Relaxed crystal structures

CsLi2I3 (P-4m2), relaxed in r2SCAN:
{"group": "P-4m2", "cell": {"a": 4.585, "c": 10.895}, "sites": [["Cs", "1a", 0, 0, 0], ["Li", "2g", 0, 0.5, 0.3567], ["I", "1d", 0, 0, 0.5], ["I", "2f", 0.5, 0.5, 0.2068]]}

Cs2PdI4Br2 (I4/mmm), relaxed in r2SCAN:
{"group": "I4/mmm", "cell": {"a": 7.933, "c": 11.482}, "sites": [["Cs", "4d", 0, 0.5, 0.25], ["Pd", "2a", 0, 0, 0], ["I", "8h", 0.2415, 0.2415, 0], ["Br", "4e", 0, 0, 0.2185]]}

Cs2PdI4Cl2 (I4/mmm), relaxed in r2SCAN:
{"group": "I4/mmm", "cell": {"a": 7.859, "c": 11.445}, "sites": [["Cs", "4d", 0, 0.5, 0.25], ["Pd", "2a", 0, 0, 0], ["I", "8h", 0.2436, 0.2436, 0], ["Cl", "4e", 0, 0, 0.2056]]}

CsAuI2Cl (I4/mmm), relaxed in r2SCAN:
{"group": "I4/mmm", "cell": {"a": 8.262, "c": 11.383}, "sites": [["Cs", "4d", 0, 0.5, 0.25], ["Au", "2a", 0, 0, 0], ["Au", "2b", 0, 0, 0.5], ["I", "8h", 0.2294, 0.2294, 0], ["Cl", "4e", 0, 0, 0.2966]]}

Cs2CuAuI6 (I4/mmm), relaxed in r2SCAN:
{"group": "I4/mmm", "cell": {"a": 8.276, "c": 12.08}, "sites": [["Cs", "4d", 0, 0.5, 0.25], ["Au", "2a", 0, 0, 0], ["Cu", "2b", 0, 0, 0.5], ["I", "8h", 0.2296, 0.2296, 0], ["I", "4e", 0, 0, 0.2961]]}

Cs2PdI3Br3 (P4/mmm), relaxed in r2SCAN:
{"group": "P4/mmm", "cell": {"a": 7.932, "c": 11.031}, "sites": [["Cs", "4i", 0, 0.5, 0.2352], ["Pd", "1a", 0, 0, 0], ["Pd", "1d", 0.5, 0.5, 0.5], ["Br", "4j", 0.2232, 0.2232, 0], ["I", "4k", 0.2585, 0.2585, 0.5], ["Br", "2g", 0, 0, 0.2268], ["I", "2h", 0.5, 0.5, 0.254]]}
